Relaxed structures from a DFT study of the etch step (*N)SiF3 + H2O(g) → *NH + SiF3(OH)(g) (H2O breaking the last Si-N back bond; once the site has reacted with 2 HF; the site also has a dative bond to *NH2) on amorphous Si3N4 with 4.3 NH2 and 4.3 NH per nm²

They can include metastable forms, forms that only their symmetry keeps from distorting, and reference structures, such as a clean host or a free molecule. Many lattices were held, and may come from another functional. Learned potentials proposed many of the starting structures, and made any amorphous part.

A slab (3 F, 30 H, 45 N, 1 O and 31 Si atoms), relaxed in r2SCAN+rVV10 with the first 39 atoms held:
110
Lattice="10.7284 0 0 0.5929 10.8538 0 0 0 25" pbc="T T F"
H 2.188 4.547 6
H 5.754 2.33 6.18
H 10.494 4.261 6.169
H 3.997 7.335 6.398
H 6.981 8.052 6.418
H 3.483 2.948 6.589
H 6.258 10.457 6.727
H 5.228 4.859 6.786
Si 1.007 4.577 6.898
H 1.956 8.568 7.009
H 10.335 1.802 7.179
N 3.734 6.919 7.282
Si 5.192 1.868 7.478
N 3.711 2.662 7.536
N 8.811 6.255 7.483
H 2.967 10.382 7.474
N 5.474 0.144 7.553
H 8.732 0.884 7.606
H 11.187 8.916 7.608
N 0.959 6.191 7.706
Si 7.428 7.49 7.714
N 8.138 0.096 7.828
Si 4.791 5.75 7.882
Si 2.231 7.385 7.867
N 10.335 8.554 8.019
N 1.193 3.546 8.275
Si 10.277 6.88 8.401
N 3.258 10.443 8.433
Si 10.619 2.415 8.501
N 6.178 6.616 8.522
Si 6.697 0.455 8.707
N 6.376 2.136 8.839
Si 2.889 3.427 8.774
Si 9.291 9.658 8.783
Si 8.696 4.95 8.914
N 7.897 8.588 8.904
N 9.094 3.269 8.985
N 3.942 4.813 9.137
N 2.371 7.853 9.543
Si 2.248 0.794 9.623
N 0.523 1.118 9.557
Si 3.485 9.259 9.631
Si 7.495 3.023 9.845
N 9.816 5.959 9.78
N 7.279 4.734 9.898
N 4.979 8.628 10.006
Si 6.644 8.91 10.044
N 2.992 2.294 10.062
Si 6.442 6.198 10.215
N 7.104 10.525 10.344
N 9.641 10.487 10.326
Si 3.932 5.109 10.814
N 3.401 10.56 10.816
Si 10.524 0.219 10.889
N 2.305 5.426 11.149
Si 1.948 7.113 11.077
N 7.065 7.581 11.089
H 0.398 3.679 11.167
N 5.043 6.275 11.251
Si 10.054 5.715 11.445
N 7.746 2.408 11.46
Si 8.415 10.311 11.527
N 4.613 3.802 11.614
Si 4.708 7.929 11.617
N 0.958 9.651 11.643
Si 3.637 2.463 11.67
N 10.335 4.026 11.703
N 11.108 7.038 11.76
H 2.004 5.094 12.062
N 3.042 7.978 12.138
N 4.735 1.247 12.2
N 10.5 1.331 12.253
Si 9.362 2.711 12.279
Si 4.386 10.68 12.25
N 8.951 8.844 12.403
H 5.039 4.075 12.491
N 8.76 6.013 12.526
Si 10.622 8.537 12.452
Si 6.421 1.732 12.552
Si 7.918 7.48 12.556
N 5.278 9.262 12.575
N 7.381 0.366 12.912
N 2.346 2.584 12.851
Si 2.137 9.286 12.866
Si 1.26 1.277 13.193
H 8.538 5.286 13.196
N 2.94 10.741 13.35
H 5.714 9.125 13.482
H 7.827 10.654 13.739
N 6.201 2.786 13.881
N 9.032 3.19 13.905
N 0.859 8.741 13.903
N 6.994 7.564 14.01
H 6.845 3.532 14.094
F 3.403 4.606 14.067
H 6.35 6.817 14.237
H 5.311 2.879 14.345
H 9.752 3.748 14.348
Si 2.363 3.39 14.377
H 8.534 2.597 14.554
H 0.973 7.997 14.58
N 0.992 1.836 14.846
F 1.156 4.366 14.806
H 7.47 7.869 14.848
H 4.288 10.741 14.928
H 10.778 2.13 15.079
O 5.167 10.746 15.345
H 4.688 0.805 15.631
H 1.339 1.205 15.56
F 3.257 2.77 15.573

A slab (29 H, 45 N and 30 Si atoms), relaxed in r2SCAN+rVV10 with the first 39 atoms held:
104
Lattice="10.7284 0 0 0.5929 10.8538 0 0 0 25" pbc="T T F"
H 2.188 4.547 6
H 5.754 2.33 6.18
H 10.494 4.261 6.169
H 3.997 7.335 6.398
H 6.981 8.052 6.418
H 3.483 2.948 6.589
H 6.258 10.457 6.727
H 5.228 4.859 6.786
Si 1.007 4.577 6.898
H 1.956 8.568 7.009
H 10.335 1.802 7.179
N 3.734 6.919 7.282
Si 5.192 1.868 7.478
N 3.711 2.662 7.536
N 8.811 6.255 7.483
H 2.967 10.382 7.474
N 5.474 0.144 7.553
H 8.732 0.884 7.606
H 11.187 8.916 7.608
N 0.959 6.191 7.706
Si 7.428 7.49 7.714
N 8.138 0.096 7.828
Si 4.791 5.75 7.882
Si 2.231 7.385 7.867
N 10.335 8.554 8.019
N 1.193 3.546 8.275
Si 10.277 6.88 8.401
N 3.258 10.443 8.433
Si 10.619 2.415 8.501
N 6.178 6.616 8.522
Si 6.697 0.455 8.707
N 6.376 2.136 8.839
Si 2.889 3.427 8.774
Si 9.291 9.658 8.783
Si 8.696 4.95 8.914
N 7.897 8.588 8.904
N 9.094 3.269 8.985
N 3.942 4.813 9.137
N 2.371 7.853 9.543
Si 2.249 0.795 9.628
N 0.524 1.133 9.573
Si 3.488 9.263 9.63
Si 7.491 3.022 9.842
N 9.817 5.955 9.784
N 7.278 4.734 9.9
N 3.022 2.284 10.035
N 4.978 8.619 10.004
Si 6.642 8.91 10.046
Si 6.44 6.198 10.215
N 7.1 10.526 10.344
N 9.643 10.49 10.324
Si 3.924 5.111 10.817
N 3.405 10.552 10.815
Si 10.521 0.235 10.911
H 0.271 3.67 11.021
Si 1.938 7.136 11.075
N 7.069 7.577 11.088
N 2.298 5.446 11.155
N 5.044 6.271 11.257
N 7.718 2.404 11.455
Si 10.05 5.715 11.452
Si 8.416 10.321 11.521
Si 4.696 7.929 11.615
N 0.961 9.65 11.64
Si 3.596 2.431 11.678
N 4.521 3.809 11.673
N 10.328 4.016 11.704
N 11.102 7.043 11.764
H 2.029 5.179 12.099
N 4.711 1.24 12.23
N 3.034 7.979 12.152
N 10.449 1.311 12.282
Si 9.339 2.69 12.287
Si 4.353 10.673 12.275
Si 10.621 8.547 12.448
N 8.949 8.854 12.401
Si 6.399 1.729 12.54
H 5.044 4.018 12.516
Si 7.926 7.484 12.548
H 1.675 3.33 12.555
N 8.773 6.02 12.552
N 5.275 9.257 12.577
N 2.258 2.522 12.771
N 7.359 0.364 12.911
Si 2.133 9.308 12.88
H 8.549 5.279 13.21
Si 1.216 1.272 13.314
N 2.942 10.743 13.364
H 5.749 9.092 13.461
H 7.835 10.638 13.731
N 6.148 2.83 13.83
N 8.97 3.18 13.911
N 0.843 8.752 13.906
N 7.003 7.583 14.022
H 6.863 3.444 14.19
H 6.346 6.827 14.185
H 8.488 2.455 14.435
H 5.331 2.74 14.413
H 9.849 3.327 14.405
H 0.951 8.019 14.594
H 7.585 7.671 14.848
N 0.621 1.601 14.896
H 10.554 1.029 15.155
H 1.324 1.511 15.621

A slab (29 H, 45 N and 30 Si atoms), relaxed in r2SCAN+rVV10 with the first 39 atoms held:
104
Lattice="10.7284 0 0 0.5929 10.8538 0 0 0 25" pbc="T T F"
H 2.188 4.547 6
H 5.754 2.33 6.18
H 10.494 4.261 6.169
H 3.997 7.335 6.398
H 6.981 8.052 6.418
H 3.483 2.948 6.589
H 6.258 10.457 6.727
H 5.228 4.859 6.786
Si 1.007 4.577 6.898
H 1.956 8.568 7.009
H 10.335 1.802 7.179
N 3.734 6.919 7.282
Si 5.192 1.868 7.478
N 3.711 2.662 7.536
N 8.811 6.255 7.483
H 2.967 10.382 7.474
N 5.474 0.144 7.553
H 8.732 0.884 7.606
H 11.187 8.916 7.608
N 0.959 6.191 7.706
Si 7.428 7.49 7.714
N 8.138 0.096 7.828
Si 4.791 5.75 7.882
Si 2.231 7.385 7.867
N 10.335 8.554 8.019
N 1.193 3.546 8.275
Si 10.277 6.88 8.401
N 3.258 10.443 8.433
Si 10.619 2.415 8.501
N 6.178 6.616 8.522
Si 6.697 0.455 8.707
N 6.376 2.136 8.839
Si 2.889 3.427 8.774
Si 9.291 9.658 8.783
Si 8.696 4.95 8.914
N 7.897 8.588 8.904
N 9.094 3.269 8.985
N 3.942 4.813 9.137
N 2.371 7.853 9.543
Si 2.249 0.794 9.628
N 0.523 1.132 9.573
Si 3.488 9.263 9.629
Si 7.492 3.022 9.841
N 9.817 5.955 9.784
N 7.278 4.733 9.9
N 3.021 2.284 10.036
N 4.978 8.618 10.005
Si 6.642 8.909 10.045
Si 6.44 6.198 10.215
N 7.1 10.526 10.344
N 9.643 10.489 10.325
Si 3.924 5.112 10.817
N 3.406 10.552 10.815
Si 10.521 0.234 10.911
H 0.275 3.668 11.026
Si 1.937 7.136 11.075
N 7.07 7.577 11.088
N 2.298 5.447 11.154
N 5.044 6.271 11.257
N 7.719 2.404 11.454
Si 10.051 5.714 11.452
Si 8.416 10.32 11.521
Si 4.695 7.929 11.616
N 0.961 9.648 11.639
Si 3.597 2.431 11.678
N 4.519 3.81 11.674
N 10.328 4.015 11.704
N 11.103 7.041 11.767
H 2.029 5.18 12.099
N 4.712 1.239 12.227
N 3.033 7.978 12.153
N 10.45 1.311 12.282
Si 9.339 2.689 12.286
Si 4.354 10.673 12.275
Si 10.62 8.547 12.449
N 8.948 8.853 12.403
Si 6.4 1.729 12.538
H 5.045 4.018 12.516
Si 7.926 7.483 12.548
H 1.685 3.336 12.569
N 8.773 6.019 12.551
N 5.275 9.257 12.578
N 2.263 2.522 12.778
N 7.36 0.364 12.911
Si 2.133 9.308 12.879
H 8.55 5.278 13.211
Si 1.216 1.274 13.314
N 2.941 10.744 13.361
H 5.749 9.091 13.461
H 7.839 10.641 13.732
N 6.152 2.836 13.823
N 8.972 3.18 13.91
N 0.843 8.756 13.906
N 7.004 7.581 14.023
H 6.872 3.447 14.177
H 6.351 6.82 14.186
H 8.492 2.457 14.437
H 5.34 2.746 14.414
H 9.852 3.33 14.401
H 0.949 8.03 14.602
H 7.588 7.671 14.847
N 0.624 1.605 14.897
H 10.561 1.032 15.164
H 1.332 1.524 15.618
